Relaxed structures from a DFT study of an adlayer of atomic N on Ir(211)

They can include metastable forms and reference structures, such as a clean host or a free molecule. Learned potentials proposed many of the starting structures, and made any amorphous part.

A slab (Ir72N8), relaxed in rev-vdW-DF2 with the first 36 atoms held:
80
Lattice="10.5678 0 0 -2.1136 10.3543 0 0 0 25" pbc="T T F"
Ir 9.511 0.863 6
Ir 7.397 2.589 6
Ir 5.284 4.314 6
Ir 3.17 6.04 6
Ir 1.057 7.766 6
Ir -1.057 9.492 6
Ir 3.523 0 6.788
Ir 1.409 1.726 6.788
Ir -0.705 3.451 6.788
Ir 7.75 5.177 6.788
Ir 5.636 6.903 6.788
Ir 3.523 8.629 6.788
Ir 5.988 0.863 7.575
Ir 3.875 2.589 7.575
Ir 1.761 4.314 7.575
Ir -0.352 6.04 7.575
Ir 8.102 7.766 7.575
Ir 5.988 9.492 7.575
Ir 0 0 8.363
Ir 8.454 1.726 8.363
Ir 6.341 3.451 8.363
Ir 4.227 5.177 8.363
Ir 2.114 6.903 8.363
Ir 0 8.629 8.363
Ir 2.466 0.863 9.151
Ir 0.352 2.589 9.151
Ir 8.806 4.314 9.151
Ir 6.693 6.04 9.151
Ir 4.579 7.766 9.151
Ir 2.466 9.492 9.151
Ir 7.045 0 9.938
Ir 4.932 1.726 9.938
Ir 2.818 3.451 9.938
Ir 0.705 5.177 9.938
Ir -1.409 6.903 9.938
Ir 7.045 8.629 9.938
Ir 9.498 0.847 10.68
Ir 7.386 2.576 10.7
Ir 5.278 4.308 10.708
Ir 3.156 6.022 10.675
Ir 1.052 7.759 10.708
Ir -1.067 9.477 10.7
Ir 7.741 5.176 11.442
Ir 1.409 10.346 11.442
Ir 1.402 1.713 11.485
Ir 9.852 3.442 11.486
Ir 5.65 6.88 11.491
Ir 3.497 8.637 11.491
Ir 1.776 4.332 12.24
Ir 5.994 0.872 12.266
Ir 3.879 2.595 12.282
Ir -0.346 6.046 12.282
Ir 8.111 7.773 12.266
Ir 5.991 9.495 12.273
Ir 10.553 0.014 13.054
Ir 8.471 1.714 13.053
Ir 6.314 3.401 13.101
Ir 4.196 5.215 13.073
Ir 2.156 6.879 13.073
Ir -0.045 8.593 13.101
Ir 2.432 0.868 13.838
Ir 0.319 2.546 13.816
Ir 8.819 4.283 13.839
Ir 4.542 7.721 13.761
Ir 6.638 6.047 13.887
Ir 2.482 9.439 13.888
Ir 7.142 0.054 14.729
Ir 2.901 3.515 14.708
N 7.115 4.283 14.688
Ir 0.751 5.271 14.709
Ir 7.081 8.735 14.73
N 0.659 9.553 14.689
Ir 4.972 1.79 14.782
Ir -1.353 6.956 14.782
N 1.068 3.464 15.36
N 5.371 0.04 15.479
N 7.421 6.997 15.478
N 6.542 10.171 15.765
N 4.296 3.126 15.856
N 0.091 6.559 15.856

A slab (Ir72N8), relaxed in rev-vdW-DF2 with the first 36 atoms held:
80
Lattice="10.5678 0 0 -2.1136 10.3543 0 0 0 25" pbc="T T F"
Ir 9.511 0.863 6
Ir 7.397 2.589 6
Ir 5.284 4.314 6
Ir 3.17 6.04 6
Ir 1.057 7.766 6
Ir -1.057 9.492 6
Ir 3.523 0 6.788
Ir 1.409 1.726 6.788
Ir -0.705 3.451 6.788
Ir 7.75 5.177 6.788
Ir 5.636 6.903 6.788
Ir 3.523 8.629 6.788
Ir 5.988 0.863 7.575
Ir 3.875 2.589 7.575
Ir 1.761 4.314 7.575
Ir -0.352 6.04 7.575
Ir 8.102 7.766 7.575
Ir 5.988 9.492 7.575
Ir 0 0 8.363
Ir 8.454 1.726 8.363
Ir 6.341 3.451 8.363
Ir 4.227 5.177 8.363
Ir 2.114 6.903 8.363
Ir 0 8.629 8.363
Ir 2.466 0.863 9.151
Ir 0.352 2.589 9.151
Ir 8.806 4.314 9.151
Ir 6.693 6.04 9.151
Ir 4.579 7.766 9.151
Ir 2.466 9.492 9.151
Ir 7.045 0 9.938
Ir 4.932 1.726 9.938
Ir 2.818 3.451 9.938
Ir 0.705 5.177 9.938
Ir -1.409 6.903 9.938
Ir 7.045 8.629 9.938
Ir 9.504 0.851 10.683
Ir 7.384 2.577 10.697
Ir 5.28 4.316 10.713
Ir 3.163 6.023 10.696
Ir 1.047 7.759 10.7
Ir -1.064 9.479 10.704
Ir 1.398 10.353 11.434
Ir 1.397 1.71 11.479
Ir 9.851 3.434 11.484
Ir 7.741 5.18 11.458
Ir 5.648 6.896 11.473
Ir 3.496 8.614 11.491
Ir 6.002 9.495 12.248
Ir 5.984 0.866 12.269
Ir 3.878 2.596 12.274
Ir 1.769 4.318 12.255
Ir -0.351 6.049 12.278
Ir 8.102 7.777 12.283
Ir 2.108 6.878 13.038
Ir 10.553 0.006 13.078
Ir 8.477 1.698 13.058
Ir 6.329 3.398 13.095
Ir 4.157 5.143 13.136
Ir -0.029 8.597 13.108
Ir 2.448 0.843 13.822
Ir 0.304 2.524 13.825
Ir 8.823 4.272 13.835
Ir 4.527 7.804 13.856
Ir 2.533 9.501 13.874
Ir 6.674 6.055 13.974
Ir 7.027 0.073 14.631
Ir 5.024 1.715 14.658
Ir 2.818 3.406 14.744
N 7.137 4.224 14.704
Ir 0.733 5.247 14.724
N 4.792 6.127 14.724
N 0.771 9.532 14.69
Ir -1.302 6.972 14.784
Ir 7.108 8.759 14.756
N 0.999 3.439 15.401
N 7.511 7.06 15.542
N 0.164 6.595 15.844
N 6.205 9.969 15.838
N 4.178 2.794 15.854

A slab (Ir72N8), relaxed in rev-vdW-DF2 with the first 36 atoms held:
80
Lattice="10.5678 0 0 -2.1136 10.3543 0 0 0 25" pbc="T T F"
Ir 9.511 0.863 6
Ir 7.397 2.589 6
Ir 5.284 4.314 6
Ir 3.17 6.04 6
Ir 1.057 7.766 6
Ir -1.057 9.492 6
Ir 3.523 0 6.788
Ir 1.409 1.726 6.788
Ir -0.705 3.451 6.788
Ir 7.75 5.177 6.788
Ir 5.636 6.903 6.788
Ir 3.523 8.629 6.788
Ir 5.988 0.863 7.575
Ir 3.875 2.589 7.575
Ir 1.761 4.314 7.575
Ir -0.352 6.04 7.575
Ir 8.102 7.766 7.575
Ir 5.988 9.492 7.575
Ir 0 0 8.363
Ir 8.454 1.726 8.363
Ir 6.341 3.451 8.363
Ir 4.227 5.177 8.363
Ir 2.114 6.903 8.363
Ir 0 8.629 8.363
Ir 2.466 0.863 9.151
Ir 0.352 2.589 9.151
Ir 8.806 4.314 9.151
Ir 6.693 6.04 9.151
Ir 4.579 7.766 9.151
Ir 2.466 9.492 9.151
Ir 7.045 0 9.938
Ir 4.932 1.726 9.938
Ir 2.818 3.451 9.938
Ir 0.705 5.177 9.938
Ir -1.409 6.903 9.938
Ir 7.045 8.629 9.938
Ir 9.498 0.848 10.691
Ir 7.375 2.573 10.709
Ir 5.278 4.311 10.719
Ir 3.155 6.026 10.723
Ir 1.051 7.75 10.68
Ir -1.074 9.483 10.674
Ir 5.631 6.904 11.447
Ir 1.387 1.721 11.462
Ir 9.843 3.436 11.488
Ir 7.745 5.18 11.451
Ir 3.49 8.605 11.486
Ir 1.401 10.347 11.451
Ir 1.772 4.298 12.231
Ir -0.361 6.035 12.244
Ir 5.996 0.869 12.251
Ir 3.888 2.595 12.29
Ir 8.099 7.762 12.305
Ir 5.992 9.489 12.308
Ir 0.003 8.683 12.993
Ir 8.443 1.696 13.065
Ir 6.338 3.395 13.126
Ir 4.149 5.145 13.141
Ir -2.103 10.333 13.06
Ir 2.055 6.97 13.242
Ir 2.408 0.816 13.739
Ir 0.261 2.442 13.82
Ir 4.577 7.782 13.819
Ir 2.418 9.499 13.811
Ir 8.846 4.318 13.86
Ir 6.724 6.082 13.908
Ir 0.753 5.01 14.601
Ir 7.021 0.007 14.663
Ir 4.936 1.785 14.745
N 7.139 4.302 14.701
N 4.878 6.12 14.694
Ir -0.943 6.98 14.742
Ir 2.828 3.339 14.771
Ir 7.412 8.658 14.834
N 1.022 6.855 14.994
N 0.983 3.276 15.432
N 3.111 10.346 15.421
N 6.28 9.821 15.7
N 4.268 3.089 15.879
N 8.715 8.018 15.941

A slab (Ir72N10), relaxed in rev-vdW-DF2 with the first 36 atoms held:
82
Lattice="10.5678 0 0 -2.1136 10.3543 0 0 0 25" pbc="T T F"
Ir 9.511 0.863 6
Ir 7.397 2.589 6
Ir 5.284 4.314 6
Ir 3.17 6.04 6
Ir 1.057 7.766 6
Ir -1.057 9.492 6
Ir 3.523 0 6.788
Ir 1.409 1.726 6.788
Ir -0.705 3.451 6.788
Ir 7.75 5.177 6.788
Ir 5.636 6.903 6.788
Ir 3.523 8.629 6.788
Ir 5.988 0.863 7.575
Ir 3.875 2.589 7.575
Ir 1.761 4.314 7.575
Ir -0.352 6.04 7.575
Ir 8.102 7.766 7.575
Ir 5.988 9.492 7.575
Ir 0 0 8.363
Ir 8.454 1.726 8.363
Ir 6.341 3.451 8.363
Ir 4.227 5.177 8.363
Ir 2.114 6.903 8.363
Ir 0 8.629 8.363
Ir 2.466 0.863 9.151
Ir 0.352 2.589 9.151
Ir 8.806 4.314 9.151
Ir 6.693 6.04 9.151
Ir 4.579 7.766 9.151
Ir 2.466 9.492 9.151
Ir 7.045 0 9.938
Ir 4.932 1.726 9.938
Ir 2.818 3.451 9.938
Ir 0.705 5.177 9.938
Ir -1.409 6.903 9.938
Ir 7.045 8.629 9.938
Ir 9.493 0.85 10.684
Ir 7.399 2.573 10.714
Ir 5.294 4.3 10.695
Ir 3.152 6.028 10.684
Ir 1.058 7.75 10.714
Ir -1.046 9.477 10.695
Ir 3.514 0 11.465
Ir 1.404 1.722 11.468
Ir 9.837 3.431 11.51
Ir 7.741 5.177 11.465
Ir 5.631 6.899 11.469
Ir 3.496 8.608 11.51
Ir 5.967 0.857 12.245
Ir -0.373 6.034 12.245
Ir 3.889 2.586 12.265
Ir 1.762 4.314 12.265
Ir 8.117 7.763 12.265
Ir 5.988 9.491 12.264
Ir 4.258 5.167 12.973
Ir -2.083 10.344 12.972
Ir 6.304 3.39 13.086
Ir -0.037 8.567 13.086
Ir 8.549 1.69 13.195
Ir 2.208 6.867 13.195
Ir 0.329 2.655 13.844
Ir 4.554 7.834 13.845
Ir 8.763 4.285 13.89
Ir 2.422 9.464 13.89
Ir 2.427 0.911 13.983
Ir 6.657 6.085 13.982
Ir 6.947 0.12 14.628
Ir 0.606 5.298 14.626
N 6.96 4.318 14.701
N 0.618 9.498 14.7
Ir 4.838 1.906 14.793
Ir 9.064 7.087 14.794
Ir 2.991 3.984 14.939
Ir 7.218 9.159 14.94
N 8.737 0.699 14.974
N 2.396 5.876 14.975
N 1.76 2.376 15.06
N 5.987 7.551 15.058
N 5.245 0.121 15.497
N 9.471 5.301 15.494
N 4.331 3.199 15.971
N 8.556 8.376 15.975

A slab (Ir72N10), relaxed in rev-vdW-DF2 with the first 36 atoms held:
82
Lattice="10.5678 0 0 -2.1136 10.3543 0 0 0 25" pbc="T T F"
Ir 9.511 0.863 6
Ir 7.397 2.589 6
Ir 5.284 4.314 6
Ir 3.17 6.04 6
Ir 1.057 7.766 6
Ir -1.057 9.492 6
Ir 3.523 0 6.788
Ir 1.409 1.726 6.788
Ir -0.705 3.451 6.788
Ir 7.75 5.177 6.788
Ir 5.636 6.903 6.788
Ir 3.523 8.629 6.788
Ir 5.988 0.863 7.575
Ir 3.875 2.589 7.575
Ir 1.761 4.314 7.575
Ir -0.352 6.04 7.575
Ir 8.102 7.766 7.575
Ir 5.988 9.492 7.575
Ir 0 0 8.363
Ir 8.454 1.726 8.363
Ir 6.341 3.451 8.363
Ir 4.227 5.177 8.363
Ir 2.114 6.903 8.363
Ir 0 8.629 8.363
Ir 2.466 0.863 9.151
Ir 0.352 2.589 9.151
Ir 8.806 4.314 9.151
Ir 6.693 6.04 9.151
Ir 4.579 7.766 9.151
Ir 2.466 9.492 9.151
Ir 7.045 0 9.938
Ir 4.932 1.726 9.938
Ir 2.818 3.451 9.938
Ir 0.705 5.177 9.938
Ir -1.409 6.903 9.938
Ir 7.045 8.629 9.938
Ir 9.508 0.854 10.687
Ir 7.385 2.58 10.686
Ir 5.282 4.312 10.712
Ir 3.164 6.026 10.686
Ir 1.049 7.761 10.687
Ir -1.062 9.484 10.706
Ir 3.52 0.001 11.454
Ir 1.41 1.723 11.454
Ir 9.861 3.43 11.499
Ir 7.74 5.185 11.458
Ir 5.646 6.895 11.458
Ir 3.502 8.622 11.499
Ir 5.996 0.871 12.251
Ir 3.873 2.586 12.3
Ir 1.768 4.323 12.251
Ir -0.347 6.045 12.275
Ir 8.106 7.77 12.274
Ir 5.993 9.498 12.275
Ir 8.44 1.728 13.035
Ir 2.118 6.889 13.035
Ir 6.329 3.384 13.103
Ir 4.163 5.152 13.103
Ir -0.024 8.578 13.095
Ir 8.41 10.321 13.095
Ir 8.823 4.291 13.835
Ir 4.553 7.778 13.835
Ir 2.442 0.834 13.917
Ir 0.309 2.619 13.875
Ir 2.504 9.455 13.875
Ir 6.673 6.016 13.957
Ir 7.153 0.074 14.719
N 0.636 0.869 14.704
N 7.14 4.197 14.715
Ir 0.755 5.298 14.719
N 4.798 6.11 14.714
N 0.724 9.425 14.704
Ir 4.962 1.782 14.773
Ir 2.867 3.492 14.773
Ir -1.34 6.959 14.792
Ir 7.086 8.707 14.792
N 5.383 0.048 15.48
N 1.083 3.558 15.48
N 7.474 6.997 15.561
N 0.151 6.638 15.83
N 6.474 10.104 15.83
N 4.31 3.121 15.861

A slab (Ir72N10), relaxed in rev-vdW-DF2 with the first 36 atoms held:
82
Lattice="10.5678 0 0 -2.1136 10.3543 0 0 0 25" pbc="T T F"
Ir 9.511 0.863 6
Ir 7.397 2.589 6
Ir 5.284 4.314 6
Ir 3.17 6.04 6
Ir 1.057 7.766 6
Ir -1.057 9.492 6
Ir 3.523 0 6.788
Ir 1.409 1.726 6.788
Ir -0.705 3.451 6.788
Ir 7.75 5.177 6.788
Ir 5.636 6.903 6.788
Ir 3.523 8.629 6.788
Ir 5.988 0.863 7.575
Ir 3.875 2.589 7.575
Ir 1.761 4.314 7.575
Ir -0.352 6.04 7.575
Ir 8.102 7.766 7.575
Ir 5.988 9.492 7.575
Ir 0 0 8.363
Ir 8.454 1.726 8.363
Ir 6.341 3.451 8.363
Ir 4.227 5.177 8.363
Ir 2.114 6.903 8.363
Ir 0 8.629 8.363
Ir 2.466 0.863 9.151
Ir 0.352 2.589 9.151
Ir 8.806 4.314 9.151
Ir 6.693 6.04 9.151
Ir 4.579 7.766 9.151
Ir 2.466 9.492 9.151
Ir 7.045 0 9.938
Ir 4.932 1.726 9.938
Ir 2.818 3.451 9.938
Ir 0.705 5.177 9.938
Ir -1.409 6.903 9.938
Ir 7.045 8.629 9.938
Ir 9.502 0.847 10.696
Ir 7.398 2.571 10.719
Ir 5.298 4.304 10.69
Ir 3.159 6.032 10.67
Ir 1.055 7.745 10.707
Ir -1.048 9.484 10.705
Ir 1.412 1.732 11.446
Ir 1.412 10.347 11.447
Ir 9.836 3.421 11.53
Ir 7.739 5.176 11.47
Ir 5.631 6.897 11.465
Ir 3.499 8.602 11.506
Ir 5.969 0.861 12.237
Ir 1.774 4.318 12.245
Ir -0.376 6.037 12.24
Ir 3.869 2.584 12.274
Ir 8.113 7.767 12.267
Ir 5.988 9.488 12.268
Ir 4.258 5.164 12.951
Ir -2.106 10.334 13.041
Ir 6.281 3.372 13.1
Ir -0.03 8.545 13.099
Ir 8.528 1.696 13.234
Ir 2.199 6.866 13.192
Ir 4.552 7.813 13.837
Ir 2.468 0.871 13.863
Ir 0.385 2.712 13.887
Ir 8.72 4.287 13.894
Ir 2.429 9.424 13.883
Ir 6.637 6.083 13.991
Ir 6.891 0.131 14.622
N 0.693 1.001 14.648
Ir 0.562 5.273 14.624
N 6.913 4.314 14.712
N 0.655 9.428 14.706
Ir 4.745 1.882 14.814
Ir 2.892 3.969 14.797
Ir 9.029 7.095 14.794
N 8.644 0.689 15.021
N 2.343 5.851 14.982
Ir 7.153 9.141 14.992
N 5.95 7.536 15.089
N 5.193 0.129 15.501
N 9.433 5.306 15.491
N 4.111 3.193 15.923
N 8.518 8.353 15.998

A slab (Ir72N10), relaxed in rev-vdW-DF2 with the first 36 atoms held:
82
Lattice="10.5678 0 0 -2.1136 10.3543 0 0 0 25" pbc="T T F"
Ir 9.511 0.863 6
Ir 7.397 2.589 6
Ir 5.284 4.314 6
Ir 3.17 6.04 6
Ir 1.057 7.766 6
Ir -1.057 9.492 6
Ir 3.523 0 6.788
Ir 1.409 1.726 6.788
Ir -0.705 3.451 6.788
Ir 7.75 5.177 6.788
Ir 5.636 6.903 6.788
Ir 3.523 8.629 6.788
Ir 5.988 0.863 7.575
Ir 3.875 2.589 7.575
Ir 1.761 4.314 7.575
Ir -0.352 6.04 7.575
Ir 8.102 7.766 7.575
Ir 5.988 9.492 7.575
Ir 0 0 8.363
Ir 8.454 1.726 8.363
Ir 6.341 3.451 8.363
Ir 4.227 5.177 8.363
Ir 2.114 6.903 8.363
Ir 0 8.629 8.363
Ir 2.466 0.863 9.151
Ir 0.352 2.589 9.151
Ir 8.806 4.314 9.151
Ir 6.693 6.04 9.151
Ir 4.579 7.766 9.151
Ir 2.466 9.492 9.151
Ir 7.045 0 9.938
Ir 4.932 1.726 9.938
Ir 2.818 3.451 9.938
Ir 0.705 5.177 9.938
Ir -1.409 6.903 9.938
Ir 7.045 8.629 9.938
Ir 9.512 0.868 10.678
Ir 7.391 2.584 10.707
Ir 5.28 4.302 10.694
Ir 3.157 6.027 10.685
Ir 1.048 7.763 10.699
Ir -1.06 9.479 10.685
Ir 1.414 10.352 11.442
Ir 1.389 1.713 11.5
Ir 9.86 3.455 11.457
Ir 7.744 5.175 11.453
Ir 5.64 6.887 11.484
Ir 3.496 8.636 11.48
Ir 5.991 0.875 12.261
Ir 3.875 2.606 12.278
Ir 1.748 4.302 12.253
Ir -0.343 6.037 12.295
Ir 8.114 7.773 12.25
Ir 6.006 9.505 12.261
Ir 8.456 10.323 13.029
Ir 8.415 1.668 13.095
Ir 6.285 3.427 13.103
Ir -0.036 8.588 13.093
Ir 4.194 5.184 13.165
Ir 2.117 6.87 13.163
Ir 2.426 0.857 13.84
Ir 4.542 7.739 13.801
Ir 0.358 2.512 13.868
Ir 8.788 4.266 13.926
Ir 6.689 6.068 13.87
Ir 2.443 9.476 13.881
N 3.429 6.366 14.594
N 9.147 2.496 14.716
Ir 2.86 3.425 14.745
N 6.979 4.322 14.711
Ir 7.104 8.723 14.713
N 0.629 9.54 14.705
Ir 4.974 10.338 14.746
Ir 4.979 1.764 14.782
Ir 0.703 5.198 14.784
Ir -1.34 6.946 14.763
N 5.325 0.012 15.507
N 1.088 3.45 15.493
N 7.45 6.996 15.488
N 4.304 3.107 15.849
N 6.461 10.063 15.804
N 0.108 6.579 15.851

A slab (Ir72N12), relaxed in rev-vdW-DF2 with the first 36 atoms held:
84
Lattice="10.5678 0 0 -2.1136 10.3543 0 0 0 25" pbc="T T F"
Ir 9.511 0.863 6
Ir 7.397 2.589 6
Ir 5.284 4.314 6
Ir 3.17 6.04 6
Ir 1.057 7.766 6
Ir -1.057 9.492 6
Ir 3.523 0 6.788
Ir 1.409 1.726 6.788
Ir -0.705 3.451 6.788
Ir 7.75 5.177 6.788
Ir 5.636 6.903 6.788
Ir 3.523 8.629 6.788
Ir 5.988 0.863 7.575
Ir 3.875 2.589 7.575
Ir 1.761 4.314 7.575
Ir -0.352 6.04 7.575
Ir 8.102 7.766 7.575
Ir 5.988 9.492 7.575
Ir 0 0 8.363
Ir 8.454 1.726 8.363
Ir 6.341 3.451 8.363
Ir 4.227 5.177 8.363
Ir 2.114 6.903 8.363
Ir 0 8.629 8.363
Ir 2.466 0.863 9.151
Ir 0.352 2.589 9.151
Ir 8.806 4.314 9.151
Ir 6.693 6.04 9.151
Ir 4.579 7.766 9.151
Ir 2.466 9.492 9.151
Ir 7.045 0 9.938
Ir 4.932 1.726 9.938
Ir 2.818 3.451 9.938
Ir 0.705 5.177 9.938
Ir -1.409 6.903 9.938
Ir 7.045 8.629 9.938
Ir 9.501 0.858 10.697
Ir 7.396 2.585 10.696
Ir 5.281 4.304 10.696
Ir 3.161 6.035 10.697
Ir 1.055 7.763 10.696
Ir -1.059 9.481 10.696
Ir 3.519 0 11.465
Ir 1.404 1.719 11.494
Ir -0.704 3.447 11.466
Ir 7.746 5.177 11.465
Ir 5.631 6.896 11.494
Ir 3.524 8.624 11.466
Ir 5.975 0.845 12.265
Ir 3.887 2.588 12.288
Ir 1.76 4.324 12.288
Ir -0.365 6.022 12.265
Ir 8.114 7.765 12.288
Ir 5.987 9.501 12.288
Ir 4.225 5.172 13.031
Ir 8.452 10.349 13.031
Ir 8.423 1.672 13.062
Ir 6.297 3.41 13.058
Ir 2.082 6.849 13.062
Ir -0.043 8.587 13.058
Ir 8.786 4.287 13.921
Ir 2.445 9.464 13.921
Ir 2.474 0.91 13.964
Ir 0.4 2.606 13.965
Ir 6.701 6.087 13.964
Ir 4.627 7.782 13.965
Ir 7.101 0.062 14.725
Ir 4.985 1.796 14.719
N 9.194 2.476 14.684
N 6.932 4.324 14.682
Ir 0.761 5.239 14.725
Ir -1.356 6.972 14.719
N 2.853 7.653 14.684
N 0.591 9.501 14.682
N 1.907 2.332 15.111
Ir 3.217 3.918 15.083
N 6.134 7.51 15.11
Ir 7.444 9.095 15.082
N 5.35 0.082 15.517
N -0.99 5.258 15.517
N 4.631 3.115 15.937
N 2.122 5.127 15.933
N 8.858 8.292 15.936
N 6.349 10.304 15.932

A slab (Ir72N12), relaxed in rev-vdW-DF2 with the first 36 atoms held:
84
Lattice="10.5678 0 0 -2.1136 10.3543 0 0 0 25" pbc="T T F"
Ir 9.511 0.863 6
Ir 7.397 2.589 6
Ir 5.284 4.314 6
Ir 3.17 6.04 6
Ir 1.057 7.766 6
Ir -1.057 9.492 6
Ir 3.523 0 6.788
Ir 1.409 1.726 6.788
Ir -0.705 3.451 6.788
Ir 7.75 5.177 6.788
Ir 5.636 6.903 6.788
Ir 3.523 8.629 6.788
Ir 5.988 0.863 7.575
Ir 3.875 2.589 7.575
Ir 1.761 4.314 7.575
Ir -0.352 6.04 7.575
Ir 8.102 7.766 7.575
Ir 5.988 9.492 7.575
Ir 0 0 8.363
Ir 8.454 1.726 8.363
Ir 6.341 3.451 8.363
Ir 4.227 5.177 8.363
Ir 2.114 6.903 8.363
Ir 0 8.629 8.363
Ir 2.466 0.863 9.151
Ir 0.352 2.589 9.151
Ir 8.806 4.314 9.151
Ir 6.693 6.04 9.151
Ir 4.579 7.766 9.151
Ir 2.466 9.492 9.151
Ir 7.045 0 9.938
Ir 4.932 1.726 9.938
Ir 2.818 3.451 9.938
Ir 0.705 5.177 9.938
Ir -1.409 6.903 9.938
Ir 7.045 8.629 9.938
Ir 9.511 0.863 10.694
Ir 7.394 2.584 10.696
Ir 5.284 4.315 10.694
Ir 3.167 6.035 10.696
Ir 1.057 7.766 10.694
Ir -1.061 9.487 10.696
Ir 1.403 1.728 11.459
Ir -0.7 3.446 11.459
Ir 7.744 5.18 11.459
Ir 5.64 6.898 11.459
Ir 3.517 8.631 11.459
Ir 1.413 10.349 11.459
Ir 5.989 0.863 12.265
Ir 3.869 2.581 12.294
Ir 1.762 4.315 12.265
Ir -0.359 6.032 12.294
Ir 8.103 7.766 12.266
Ir 5.982 9.483 12.294
Ir 8.406 1.679 13.091
Ir 6.305 3.395 13.092
Ir 4.179 5.131 13.092
Ir 2.078 6.846 13.091
Ir -0.048 8.582 13.091
Ir 8.418 10.298 13.091
Ir 2.462 0.857 13.881
Ir 0.346 2.583 13.915
Ir 8.801 4.309 13.881
Ir 6.688 6.034 13.915
Ir 4.575 7.759 13.88
Ir 2.462 9.485 13.915
N 0.671 0.777 14.711
N 9.081 2.539 14.712
N 7.011 4.228 14.713
N 4.854 5.989 14.713
N 2.785 7.679 14.712
N 0.628 9.441 14.711
Ir 7.107 0.044 14.785
Ir 4.962 1.797 14.786
Ir 2.881 3.495 14.786
Ir 0.736 5.247 14.785
Ir -1.346 6.947 14.785
Ir 7.076 8.698 14.785
N 5.351 0.085 15.549
N 1.126 3.534 15.549
N 7.466 6.987 15.55
N 4.339 3.157 15.856
N 0.112 6.608 15.853
N 6.452 10.059 15.853

A slab (Ir72N12), relaxed in rev-vdW-DF2 with the first 36 atoms held:
84
Lattice="10.5678 0 0 -2.1136 10.3543 0 0 0 25" pbc="T T F"
Ir 9.511 0.863 6
Ir 7.397 2.589 6
Ir 5.284 4.314 6
Ir 3.17 6.04 6
Ir 1.057 7.766 6
Ir -1.057 9.492 6
Ir 3.523 0 6.788
Ir 1.409 1.726 6.788
Ir -0.705 3.451 6.788
Ir 7.75 5.177 6.788
Ir 5.636 6.903 6.788
Ir 3.523 8.629 6.788
Ir 5.988 0.863 7.575
Ir 3.875 2.589 7.575
Ir 1.761 4.314 7.575
Ir -0.352 6.04 7.575
Ir 8.102 7.766 7.575
Ir 5.988 9.492 7.575
Ir 0 0 8.363
Ir 8.454 1.726 8.363
Ir 6.341 3.451 8.363
Ir 4.227 5.177 8.363
Ir 2.114 6.903 8.363
Ir 0 8.629 8.363
Ir 2.466 0.863 9.151
Ir 0.352 2.589 9.151
Ir 8.806 4.314 9.151
Ir 6.693 6.04 9.151
Ir 4.579 7.766 9.151
Ir 2.466 9.492 9.151
Ir 7.045 0 9.938
Ir 4.932 1.726 9.938
Ir 2.818 3.451 9.938
Ir 0.705 5.177 9.938
Ir -1.409 6.903 9.938
Ir 7.045 8.629 9.938
Ir 9.511 0.86 10.699
Ir 7.394 2.584 10.7
Ir 5.282 4.314 10.699
Ir 3.167 6.039 10.698
Ir 1.06 7.77 10.701
Ir -1.057 9.488 10.698
Ir 3.524 0.002 11.45
Ir 3.524 8.631 11.45
Ir 1.401 1.73 11.459
Ir 9.86 3.444 11.456
Ir 7.743 5.173 11.456
Ir 5.642 6.895 11.459
Ir 5.985 0.859 12.306
Ir 3.862 2.579 12.309
Ir 1.753 4.319 12.258
Ir -0.353 6.039 12.288
Ir 8.108 7.759 12.258
Ir 5.982 9.477 12.309
Ir 8.405 1.661 13.096
Ir 6.287 3.39 13.096
Ir 4.161 5.136 13.094
Ir 2.087 6.862 13.112
Ir -0.035 8.595 13.112
Ir 8.427 10.282 13.094
Ir 2.49 0.862 13.886
Ir 0.326 2.556 13.909
Ir 8.802 4.308 13.873
Ir 6.666 6.008 13.909
Ir 4.574 7.789 13.886
Ir 2.495 9.527 13.871
N 0.683 0.758 14.711
N 9.064 2.534 14.709
Ir 2.737 3.54 14.726
N 7.011 4.21 14.709
N 4.833 5.998 14.711
N 2.778 7.746 14.72
Ir 7.148 8.566 14.726
N 0.693 9.449 14.72
Ir 7.178 0.012 14.842
Ir 4.917 1.859 14.841
Ir 0.698 5.282 14.793
Ir -1.305 6.917 14.793
N 1.014 3.555 15.56
N 7.508 6.882 15.56
N 6.223 1.15 15.876
N 4.106 3.17 15.853
N 0.161 6.668 15.881
N 6.512 9.835 15.852
